Relaxed structures: Fd-3m Pd13Te3(100) on Fm-3m Cu(100)

1 cell of Pd13Te3(100) on 13 of Cu(100), with [01-1] along [015]; the film is strained by +1.0% and +1.0% in the plane and −1.8% along its normal. The learned potential PET-MAD placed the film on the substrate, for up to three pairs of terminations. DFT then relaxed up to 6 Å on each side of the interface, with the rest of the substrate held and the rest of the film rigid, and the same atoms of each slab alone.

The interface (91 Cu, 52 Pd and 12 Te atoms), relaxed in r2SCAN+rVV10:
155
Lattice="-7.5718 -5.0479 0 5.0479 -7.5718 0 0 0 38.4" pbc="T T F"
Cu -2.524 -10.097 7.505
Cu 0 -10.097 7.505
Cu -5.048 -7.573 7.505
Cu -2.524 -7.573 7.505
Cu 0 -7.573 7.505
Cu 2.524 -7.573 7.505
Cu -5.048 -5.049 7.505
Cu -2.524 -5.049 7.505
Cu 0 -5.049 7.505
Cu 2.524 -5.049 7.505
Cu -2.524 -2.525 7.505
Cu 0 -2.525 7.505
Cu 0 -0.001 7.505
Cu -1.263 -11.359 9.223
Cu -3.787 -8.835 9.223
Cu -1.263 -8.835 9.223
Cu 1.261 -8.835 9.223
Cu -6.31 -6.311 9.223
Cu -3.787 -6.311 9.223
Cu -1.263 -6.311 9.223
Cu 1.261 -6.311 9.223
Cu 3.785 -6.311 9.223
Cu -3.787 -3.787 9.223
Cu -1.263 -3.787 9.223
Cu 1.261 -3.787 9.223
Cu -1.263 -1.263 9.223
Cu -2.523 -10.095 11.001
Cu 0.001 -10.095 11.001
Cu -5.047 -7.571 11.001
Cu -2.523 -7.571 11.001
Cu 0.001 -7.571 11.001
Cu 2.525 -7.571 11.001
Cu -7.571 -5.047 11.001
Cu -5.047 -5.047 11.001
Cu -2.523 -5.047 11.001
Cu 0.001 -5.047 11.001
Cu 2.525 -5.047 11.001
Cu -2.523 -2.523 11.001
Cu 0.001 -2.523 11.001
Cu -1.262 -11.358 12.755
Cu -3.786 -8.834 12.755
Cu -1.262 -8.834 12.755
Cu 1.262 -8.834 12.755
Cu -6.31 -6.31 12.755
Cu -3.786 -6.31 12.755
Cu -1.262 -6.31 12.755
Cu 1.262 -6.31 12.755
Cu 3.786 -6.31 12.755
Cu -3.786 -3.786 12.755
Cu -1.262 -3.786 12.755
Cu 1.262 -3.786 12.755
Cu -1.262 -1.262 12.755
Cu -2.543 -10.074 14.522
Cu 0.001 -10.089 14.524
Cu -5.029 -7.584 14.549
Cu -2.535 -7.565 14.539
Cu -0.017 -7.554 14.521
Cu 2.52 -7.553 14.509
Cu -7.565 -5.051 14.51
Cu -5.023 -5.067 14.529
Cu -2.502 -5.068 14.531
Cu -0.001 -5.045 14.533
Cu 2.514 -5.027 14.534
Cu -2.51 -2.534 14.503
Cu 0.025 -2.541 14.524
Cu -1.271 -11.359 16.213
Cu 1.278 -8.805 16.228
Cu -1.25 -1.275 16.227
Cu -1.298 -8.802 16.289
Cu -6.267 -6.341 16.279
Cu 1.244 -6.286 16.304
Cu 3.763 -6.282 16.263
Cu -3.731 -3.809 16.252
Cu -1.239 -3.778 16.314
Cu -3.806 -8.828 16.379
Cu -3.746 -6.334 16.366
Cu -1.26 -6.311 16.351
Cu 1.27 -3.796 16.359
Cu 0.019 -10.108 17.823
Cu -7.55 -5.056 17.897
Cu 2.561 -7.579 17.957
Cu -5.05 -5.008 18.002
Cu -2.508 -2.451 18.046
Cu -2.523 -10.186 18.065
Cu 0.075 -7.611 18.088
Cu -0.045 -5.053 18.108
Cu -2.476 -4.951 18.118
Cu -0.029 -2.462 18.058
Cu -5.085 -7.555 18.174
Cu -2.452 -7.598 18.167
Cu 2.473 -5.107 18.168
Pd -1.014 -9.19 19.846
Pd -3.942 -3.53 19.824
Pd -3.777 -8.957 19.923
Pd 3.881 -6.704 19.909
Pd -3.705 -6.194 19.887
Pd -6.423 -5.942 19.961
Pd 0.964 -3.706 20.004
Pd 1.699 -8.478 20.175
Te 0.074 -6.386 20.508
Pd -1.652 -4.501 20.952
Te -1.034 -1.804 21.126
Pd -2.124 -7.52 21.577
Pd 2.222 -5.412 21.667
Pd -2.373 -10.496 21.873
Pd -5.041 -7.418 21.856
Te -5.002 -4.035 22.065
Pd 0.029 -9.001 22.435
Pd -6.899 -5.592 22.739
Pd 2.896 -7.617 22.967
Pd 0.237 -3.467 22.963
Pd -0.129 -6.309 23.146
Pd -3.258 -5.697 23.134
Pd -2.654 -2.842 23.117
Te -3.868 -9.061 23.404
Pd -1.987 -7.849 24.498
Pd -2.698 -11.131 24.635
Pd 1.854 -5.251 24.578
Te 1.091 -8.458 24.732
Pd -5.316 -7.154 24.654
Te -1.436 -4.631 24.712
Pd -4.76 -4.147 24.809
Pd -0.675 -1.448 24.81
Pd -2.718 -2.796 26.081
Pd -0.795 -9.584 26.235
Pd 2.81 -7.186 26.239
Pd -0.196 -6.582 26.238
Pd -3.195 -5.976 26.238
Te -6.504 -5.321 26.238
Pd 0.409 -3.581 26.238
Pd -3.98 -9.107 26.366
Pd -2.63 -11.127 27.647
Pd -5.323 -7.081 27.644
Te -2.123 -7.871 27.796
Te 1.737 -5.298 27.796
Pd -4.591 -4.041 27.786
Pd -0.843 -1.547 27.784
Pd 1.229 -8.724 27.947
Pd -1.613 -4.441 27.948
Pd -0.194 -6.584 29.04
Pd 3.016 -7.048 29.349
Pd -3.398 -6.119 29.347
Pd -1.004 -9.722 29.355
Pd -6.503 -5.321 29.394
Pd 0.622 -3.437 29.35
Pd -3.979 -9.107 29.478
Te -2.719 -2.8 29.627
Pd 1.005 -8.379 30.746
Pd -1.382 -4.784 30.745
Pd -4.581 -4.045 30.759
Pd -0.851 -1.561 30.759
Te -2.665 -11.086 30.895
Pd -1.746 -7.615 30.938
Te -5.292 -7.122 30.898
Pd 1.366 -5.547 30.93

The strained slab of Fd-3m Pd13Te3(100) alone (52 Pd and 12 Te atoms), relaxed in r2SCAN+rVV10:
64
Lattice="-7.5718 -5.0479 0 5.0479 -7.5718 0 0 0 25.6" pbc="T T F"
Te -0.635 -6.902 7.243
Pd -6.219 -5.152 7.411
Pd -1.102 -9.758 7.487
Pd -3.453 -6.228 7.48
Pd 3.38 -7.157 7.599
Pd 0.676 -3.099 7.598
Te -1.797 -2.21 7.646
Pd -4.132 -9.234 7.782
Pd -3.951 -3.641 8.175
Pd 1.289 -5.621 8.506
Pd 1.072 -8.399 8.614
Pd -1.361 -4.752 8.614
Pd -2.084 -7.86 9.111
Pd -2.648 -10.938 9.299
Pd -5.132 -7.205 9.295
Pd -0.222 -1.161 9.478
Te -5.575 -4.725 9.848
Pd -2.485 -2.667 10.414
Pd -0.5 -9.639 10.47
Pd 2.787 -7.263 10.454
Pd -3.114 -5.716 10.474
Pd 0.354 -3.609 10.451
Te -4.029 -9.163 10.569
Pd -0.154 -6.581 10.659
Pd -2.213 -7.949 11.94
Pd 1.853 -5.247 12.024
Pd -2.635 -11.025 12.089
Te 1.175 -8.478 12.078
Pd -5.206 -7.159 12.087
Te -1.391 -4.622 12.078
Pd -4.692 -4.127 12.198
Pd -0.607 -1.428 12.199
Pd -2.65 -2.776 13.47
Pd -0.727 -9.564 13.624
Pd 2.878 -7.166 13.629
Pd -0.128 -6.561 13.627
Pd -3.127 -5.956 13.628
Te -6.436 -5.301 13.628
Pd 0.477 -3.561 13.627
Pd -3.912 -9.086 13.755
Pd -2.562 -11.107 15.037
Pd -5.255 -7.061 15.033
Te -2.055 -7.851 15.185
Te 1.805 -5.277 15.185
Pd -4.523 -4.021 15.175
Pd -0.775 -1.527 15.173
Pd 1.297 -8.704 15.336
Pd -1.545 -4.421 15.337
Pd -0.126 -6.563 16.43
Pd -0.936 -9.702 16.744
Pd 3.084 -7.028 16.738
Pd -3.33 -6.099 16.737
Pd 0.69 -3.417 16.74
Pd -6.435 -5.301 16.784
Pd -3.911 -9.086 16.867
Te -2.651 -2.78 17.016
Pd 1.073 -8.358 18.135
Pd -1.314 -4.764 18.134
Pd -4.513 -4.024 18.149
Pd -0.783 -1.541 18.148
Te -2.597 -11.066 18.284
Pd -1.678 -7.594 18.328
Te -5.224 -7.101 18.287
Pd 1.433 -5.527 18.32

The interface (91 Cu, 52 Pd and 12 Te atoms), relaxed in r2SCAN+rVV10:
155
Lattice="-7.5718 -5.0479 0 5.0479 -7.5718 0 0 0 38.4" pbc="T T F"
Cu -2.524 -10.097 7.19
Cu 0 -10.097 7.19
Cu -5.048 -7.573 7.19
Cu -2.524 -7.573 7.19
Cu 0 -7.573 7.19
Cu 2.524 -7.573 7.19
Cu -5.048 -5.049 7.19
Cu -2.524 -5.049 7.19
Cu 0 -5.049 7.19
Cu 2.524 -5.049 7.19
Cu -2.524 -2.525 7.19
Cu 0 -2.525 7.19
Cu 0 -0.001 7.19
Cu -1.263 -11.359 8.908
Cu -3.787 -8.835 8.908
Cu -1.263 -8.835 8.908
Cu 1.261 -8.835 8.908
Cu -6.31 -6.311 8.908
Cu -3.787 -6.311 8.908
Cu -1.263 -6.311 8.908
Cu 1.261 -6.311 8.908
Cu 3.785 -6.311 8.908
Cu -3.787 -3.787 8.908
Cu -1.263 -3.787 8.908
Cu 1.261 -3.787 8.908
Cu -1.263 -1.263 8.908
Cu -2.523 -10.095 10.686
Cu 0.001 -10.095 10.686
Cu -5.047 -7.571 10.686
Cu -2.523 -7.571 10.686
Cu 0.001 -7.571 10.686
Cu 2.525 -7.571 10.686
Cu -7.571 -5.047 10.686
Cu -5.047 -5.047 10.686
Cu -2.523 -5.047 10.686
Cu 0.001 -5.047 10.686
Cu 2.525 -5.047 10.686
Cu -2.523 -2.523 10.686
Cu 0.001 -2.523 10.686
Cu -1.262 -11.358 12.44
Cu -3.786 -8.834 12.44
Cu -1.262 -8.834 12.44
Cu 1.262 -8.834 12.44
Cu -6.31 -6.31 12.44
Cu -3.786 -6.31 12.44
Cu -1.262 -6.31 12.44
Cu 1.262 -6.31 12.44
Cu 3.786 -6.31 12.44
Cu -3.786 -3.786 12.44
Cu -1.262 -3.786 12.44
Cu 1.262 -3.786 12.44
Cu -1.262 -1.262 12.44
Cu -2.538 -10.075 14.211
Cu 0.002 -10.093 14.207
Cu -5.037 -7.585 14.231
Cu -2.544 -7.561 14.233
Cu -0.017 -7.551 14.215
Cu 2.523 -7.557 14.2
Cu -5.036 -5.074 14.205
Cu -2.518 -5.068 14.21
Cu -0.003 -5.048 14.216
Cu 2.518 -5.028 14.213
Cu 0.015 -2.55 14.219
Cu -2.515 -2.545 14.2
Cu -0.003 -0.012 14.205
Cu -1.262 -11.371 15.902
Cu 1.28 -8.806 15.919
Cu -1.268 -1.3 15.93
Cu -1.285 -8.794 15.966
Cu -6.287 -6.354 15.972
Cu -1.285 -6.277 16.028
Cu 1.248 -6.274 15.983
Cu 3.761 -6.275 15.955
Cu -3.758 -3.839 15.95
Cu -1.251 -3.833 16.01
Cu 1.272 -3.821 16.037
Cu -3.803 -8.825 16.06
Cu -3.793 -6.31 16.053
Cu 0.034 -10.104 17.522
Cu -0.01 -0.027 17.551
Cu -2.443 -10.144 17.72
Cu 2.525 -7.561 17.679
Cu 0.02 -7.526 17.7
Cu -0.014 -2.603 17.737
Cu -2.528 -2.544 17.68
Cu -5.091 -7.559 17.839
Cu -2.495 -7.533 17.813
Cu -5.149 -4.987 17.8
Cu -0.011 -5.087 17.925
Cu 2.519 -5.093 17.864
Cu -2.579 -5.028 17.892
Pd -0.835 -8.967 19.518
Pd -3.612 -8.873 19.609
Pd 4.067 -6.571 19.617
Pd 0.77 -1.171 19.624
Pd -4.076 -6.197 19.739
Pd -4.018 -3.405 19.66
Pd 1.249 -6.601 19.802
Pd 1.364 -3.832 19.836
Pd -1.277 -3.653 19.779
Pd -1.423 -6.365 19.88
Te 2.681 -8.818 19.993
Te -2.133 -10.099 21.42
Pd -5.682 -4.565 21.479
Te -2.877 -4.745 21.845
Pd 2.882 -5.505 21.866
Pd -0.398 -8.003 22.039
Pd -3.411 -7.631 22.002
Pd 0.073 -5.081 21.953
Te 0.746 -2.102 22.11
Pd 2.507 -8.6 22.508
Pd 0.67 -10.418 23.503
Pd 4.842 -7.503 23.498
Pd -1.219 -3.165 23.483
Te 1.267 -6.7 23.642
Pd -1.845 -6.257 23.743
Pd 2.099 -3.643 23.681
Pd -4.851 -5.772 23.759
Pd -2.367 -9.49 23.87
Pd -0.318 -8.124 25.083
Pd 3.169 -5.774 25.087
Te -1.098 -11.365 25.222
Pd 2.687 -8.842 25.221
Te -3.624 -7.581 25.22
Pd 0.162 -5.056 25.223
Pd -2.843 -4.339 25.359
Pd 0.644 -1.989 25.358
Pd -4.836 -5.764 26.595
Pd -2.35 -9.482 26.741
Pd 0.601 -10.096 26.788
Pd 4.637 -7.383 26.787
Pd -1.724 -6.484 26.764
Pd 2.196 -3.846 26.763
Te -1.172 -3.061 26.797
Pd 1.354 -6.837 26.887
Pd 2.659 -8.796 28.152
Pd -0.011 -4.794 28.224
Pd -2.979 -4.434 28.313
Pd 0.782 -1.906 28.31
Te -0.442 -8.209 28.408
Pd -3.601 -7.608 28.433
Te 3.306 -5.688 28.409
Pd -5.856 -4.231 28.513
Pd -2.18 -9.736 29.652
Pd 0.821 -9.945 29.826
Pd 4.416 -7.53 29.823
Pd 1.314 -6.768 29.809
Pd -1.593 -6.395 29.872
Pd 2.066 -3.934 29.874
Pd -1.319 -2.835 29.93
Te -4.694 -5.982 30.048
Pd -3.045 -4.42 31.201
Pd -5.962 -4.066 31.242
Pd 0.797 -1.838 31.203
Te -0.096 -4.671 31.275

The strained slab of Fd-3m Pd13Te3(100) alone (52 Pd and 12 Te atoms), relaxed in r2SCAN+rVV10:
64
Lattice="-7.5718 -5.0479 0 5.0479 -7.5718 0 0 0 25.6" pbc="T T F"
Te 2.406 -8.477 6.745
Pd -0.544 -8.222 6.821
Pd -3.458 -7.878 6.791
Pd 3.292 -5.639 6.817
Te -2.211 -9.761 7.97
Pd 1.194 -6.659 8.11
Pd 0.894 -10.152 8.162
Pd 4.53 -7.706 8.158
Pd -1.7 -6.189 8.22
Pd 1.868 -3.789 8.22
Pd -1.245 -2.982 8.18
Pd -4.731 -5.957 8.357
Pd -3.369 -8.015 9.539
Pd -1.126 -11.374 9.574
Te -2.983 -4.423 9.568
Te 0.742 -1.915 9.566
Pd -0.493 -8.241 9.734
Pd 3.292 -5.696 9.733
Pd 2.474 -8.573 9.818
Pd 0.11 -5.027 9.876
Pd -1.197 -3.061 11.114
Pd 0.777 -10.29 11.249
Te 1.316 -6.837 11.247
Pd -1.95 -6.301 11.234
Pd -4.908 -5.696 11.244
Pd 2.066 -3.601 11.235
Pd 4.703 -7.65 11.251
Pd -2.337 -9.565 11.427
Pd -0.342 -8.139 12.667
Pd 3.145 -5.789 12.671
Te -1.122 -11.38 12.806
Pd 2.663 -8.857 12.804
Te -3.647 -7.596 12.804
Pd 0.138 -5.071 12.806
Pd -2.867 -4.354 12.942
Pd 0.62 -2.004 12.942
Pd -4.86 -5.779 14.179
Pd -2.373 -9.496 14.324
Pd -1.747 -6.499 14.348
Pd 2.173 -3.861 14.347
Pd 0.577 -10.111 14.371
Pd 4.613 -7.398 14.37
Te -1.196 -3.076 14.38
Pd 1.33 -6.852 14.471
Pd 2.635 -8.811 15.735
Pd -0.034 -4.809 15.808
Pd -3.003 -4.449 15.897
Pd 0.758 -1.921 15.894
Te -0.466 -8.224 15.991
Pd -3.625 -7.623 16.016
Te 3.283 -5.703 15.993
Pd -5.88 -4.246 16.096
Pd -2.204 -9.751 17.236
Pd 0.797 -9.96 17.41
Pd 4.393 -7.545 17.407
Pd 1.29 -6.783 17.393
Pd -1.617 -6.41 17.456
Pd 2.042 -3.949 17.458
Pd -1.343 -2.85 17.513
Te -4.718 -5.997 17.632
Pd -3.068 -4.435 18.785
Pd -5.985 -4.081 18.826
Pd 0.773 -1.853 18.787
Te -0.12 -4.686 18.859

The interface (91 Cu, 52 Pd and 12 Te atoms), relaxed in r2SCAN+rVV10:
155
Lattice="-7.5718 -5.0479 0 5.0479 -7.5718 0 0 0 38.4" pbc="T T F"
Cu -2.524 -10.097 7.188
Cu 0 -10.097 7.188
Cu -5.048 -7.573 7.188
Cu -2.524 -7.573 7.188
Cu 0 -7.573 7.188
Cu 2.524 -7.573 7.188
Cu -5.048 -5.049 7.188
Cu -2.524 -5.049 7.188
Cu 0 -5.049 7.188
Cu 2.524 -5.049 7.188
Cu -2.524 -2.525 7.188
Cu 0 -2.525 7.188
Cu 0 -0.001 7.188
Cu -1.263 -11.359 8.905
Cu -3.787 -8.835 8.905
Cu -1.263 -8.835 8.905
Cu 1.261 -8.835 8.905
Cu -6.31 -6.311 8.905
Cu -3.787 -6.311 8.905
Cu -1.263 -6.311 8.905
Cu 1.261 -6.311 8.905
Cu 3.785 -6.311 8.905
Cu -3.787 -3.787 8.905
Cu -1.263 -3.787 8.905
Cu 1.261 -3.787 8.905
Cu -1.263 -1.263 8.905
Cu -2.523 -10.095 10.683
Cu 0.001 -10.095 10.683
Cu -5.047 -7.571 10.683
Cu -2.523 -7.571 10.683
Cu 0.001 -7.571 10.683
Cu 2.525 -7.571 10.683
Cu -7.571 -5.047 10.683
Cu -5.047 -5.047 10.683
Cu -2.523 -5.047 10.683
Cu 0.001 -5.047 10.683
Cu 2.525 -5.047 10.683
Cu -2.523 -2.523 10.683
Cu 0.001 -2.523 10.683
Cu -1.262 -11.358 12.437
Cu -3.786 -8.834 12.437
Cu -1.262 -8.834 12.437
Cu 1.262 -8.834 12.437
Cu -6.31 -6.31 12.437
Cu -3.786 -6.31 12.437
Cu -1.262 -6.31 12.437
Cu 1.262 -6.31 12.437
Cu 3.786 -6.31 12.437
Cu -3.786 -3.786 12.437
Cu -1.262 -3.786 12.437
Cu 1.262 -3.786 12.437
Cu -1.262 -1.262 12.437
Cu -2.525 -10.093 14.214
Cu 0.008 -10.088 14.213
Cu -5.058 -7.573 14.197
Cu -2.515 -7.561 14.211
Cu 0.01 -7.568 14.206
Cu 2.517 -7.589 14.205
Cu 2.516 -5.06 14.208
Cu -5.049 -5.04 14.204
Cu -2.515 -5.033 14.215
Cu 0.007 -5.045 14.201
Cu -2.527 -2.523 14.214
Cu -0.009 -2.525 14.199
Cu -0.007 -0.009 14.206
Cu -1.261 -11.359 15.949
Cu -3.808 -8.826 15.942
Cu -3.803 -6.29 15.939
Cu -1.235 -8.797 15.971
Cu 1.264 -8.835 16.011
Cu -6.336 -6.336 15.966
Cu -1.218 -6.281 15.976
Cu 1.256 -6.337 15.998
Cu 3.762 -6.348 15.954
Cu -3.771 -3.766 15.993
Cu -1.233 -3.759 15.985
Cu 1.248 -3.796 15.979
Cu -1.28 -1.282 16.001
Cu -2.535 -10.079 17.603
Cu -2.556 -7.486 17.636
Cu -0.003 -10.082 17.749
Cu -5.065 -7.612 17.724
Cu -5.086 -5.065 17.666
Cu 2.519 -5.107 17.703
Cu -2.44 -5.014 17.684
Cu -0.034 -0.022 17.718
Cu 2.509 -7.647 17.804
Cu -0.004 -7.544 17.846
Cu 0.049 -5.004 17.804
Cu -2.494 -2.546 17.842
Cu -0.021 -2.518 17.83
Pd -1.358 -11.292 19.568
Pd -1.594 -8.675 19.587
Pd -3.745 -4.108 19.604
Pd -6.266 -6.342 19.669
Pd 1.422 -3.904 19.726
Pd 1.182 -9.089 19.778
Pd 1.414 -6.511 19.833
Pd -1.188 -6.009 19.754
Te -3.775 -10.273 19.999
Pd 3.83 -7.971 20.041
Te -3.695 -6.682 20.015
Pd -1.173 -3.27 20.047
Pd -0.397 -8.09 21.792
Pd -2.675 -5.102 21.902
Pd -3.472 -8.325 21.987
Pd 0.241 -5.376 22.03
Te -2.363 -1.869 21.975
Te -6.128 -4.475 22.1
Pd 0.899 -2.539 22.063
Pd 3.179 -6.161 22.288
Pd -0.448 -0.605 23.421
Pd -2.059 -10.044 23.549
Pd -4.707 -6.128 23.54
Pd -4.215 -3.132 23.516
Pd 1.46 -7.698 23.639
Te 2.06 -4.245 23.59
Pd -1.194 -3.651 23.628
Pd -1.678 -6.86 23.755
Pd -3.697 -8.229 24.994
Pd 0.387 -5.531 24.99
Te -0.393 -8.771 25.129
Pd 3.392 -6.248 25.127
Te -2.918 -4.987 25.127
Pd 0.867 -2.462 25.13
Pd -6.222 -4.444 25.265
Pd -2.137 -1.745 25.265
Pd -4.176 -3.113 26.448
Te -0.409 -0.561 26.631
Pd -2.215 -9.83 26.728
Pd 1.267 -7.497 26.71
Pd -1.633 -6.881 26.651
Pd -4.55 -6.238 26.782
Pd 2.155 -4.315 26.807
Pd -1.123 -3.933 26.751
Pd 3.439 -6.382 28.076
Pd -6.166 -4.399 28.148
Pd 0.781 -2.273 28.061
Pd -2.251 -1.764 28.092
Te 0.294 -5.579 28.289
Te -3.472 -8.14 28.366
Pd -0.017 -9.292 28.512
Pd -3.3 -4.328 28.696
Pd -1.789 -6.481 29.545
Pd 1.526 -7.321 29.694
Pd 2.114 -4.274 29.718
Pd -0.869 -3.698 29.74
Pd -2.494 -10.212 29.78
Pd -4.922 -6.223 29.834
Pd -0.589 -0.622 29.936
Te -5.151 -3.56 30.483
Pd -2.951 -2.191 30.636
Pd -0.615 -8.534 31.005
Pd -3.375 -8.05 31.105
Te 0.819 -2.404 31.253

The strained slab of Fd-3m Pd13Te3(100) alone (52 Pd and 12 Te atoms), relaxed in r2SCAN+rVV10:
64
Lattice="-7.5718 -5.0479 0 5.0479 -7.5718 0 0 0 25.6" pbc="T T F"
Te 3.316 -6.182 6.713
Pd -5.947 -4.217 6.841
Pd -3.173 -4.652 6.987
Pd -0.457 -5.949 7.297
Te -2.662 -7.254 7.46
Pd -2.442 -9.918 8.042
Pd 1.91 -4.39 7.99
Pd -5.08 -6.455 8.097
Pd 1.611 -7.449 8.2
Pd -0.972 -3.509 8.236
Pd -0.431 -0.498 8.16
Pd 0.673 -10.186 8.374
Pd -0.814 -8.091 9.263
Pd -2.616 -5.456 9.456
Te -6.019 -4.356 9.515
Te -2.242 -1.781 9.604
Pd -3.667 -8.154 9.787
Pd 3.314 -6.026 9.839
Pd 0.253 -5.526 9.832
Pd 0.911 -2.565 9.889
Pd -2.021 -10.017 11.112
Pd -0.384 -0.51 11.094
Pd 1.399 -7.694 11.155
Pd -4.767 -6.009 11.212
Pd -1.272 -3.705 11.207
Pd -4.169 -3.073 11.223
Te 2.103 -4.343 11.297
Pd -1.668 -6.859 11.479
Pd -3.709 -8.205 12.664
Pd 0.376 -5.507 12.66
Te -0.404 -8.748 12.799
Pd 3.381 -6.225 12.797
Te -2.929 -4.963 12.797
Pd 0.856 -2.438 12.8
Pd -6.234 -4.42 12.935
Pd -2.149 -1.721 12.935
Pd -4.187 -3.09 14.118
Pd -1.644 -6.858 14.321
Te -0.42 -0.537 14.3
Pd -2.227 -9.806 14.398
Pd 1.256 -7.474 14.38
Pd -1.134 -3.909 14.421
Pd -4.561 -6.214 14.452
Pd 2.143 -4.291 14.477
Pd 3.428 -6.358 15.746
Pd 0.769 -2.249 15.731
Pd -6.178 -4.375 15.819
Pd -2.262 -1.741 15.762
Te -3.484 -8.116 16.036
Te 0.283 -5.555 15.959
Pd -0.028 -9.268 16.182
Pd -3.311 -4.304 16.366
Pd -1.801 -6.457 17.215
Pd -2.506 -10.189 17.45
Pd 1.515 -7.297 17.364
Pd 2.102 -4.25 17.388
Pd -0.881 -3.674 17.41
Pd -4.933 -6.199 17.504
Pd -0.6 -0.598 17.606
Te -5.162 -3.536 18.153
Pd -2.962 -2.167 18.306
Pd -0.626 -8.511 18.675
Pd -3.386 -8.027 18.775
Te 0.808 -2.38 18.922
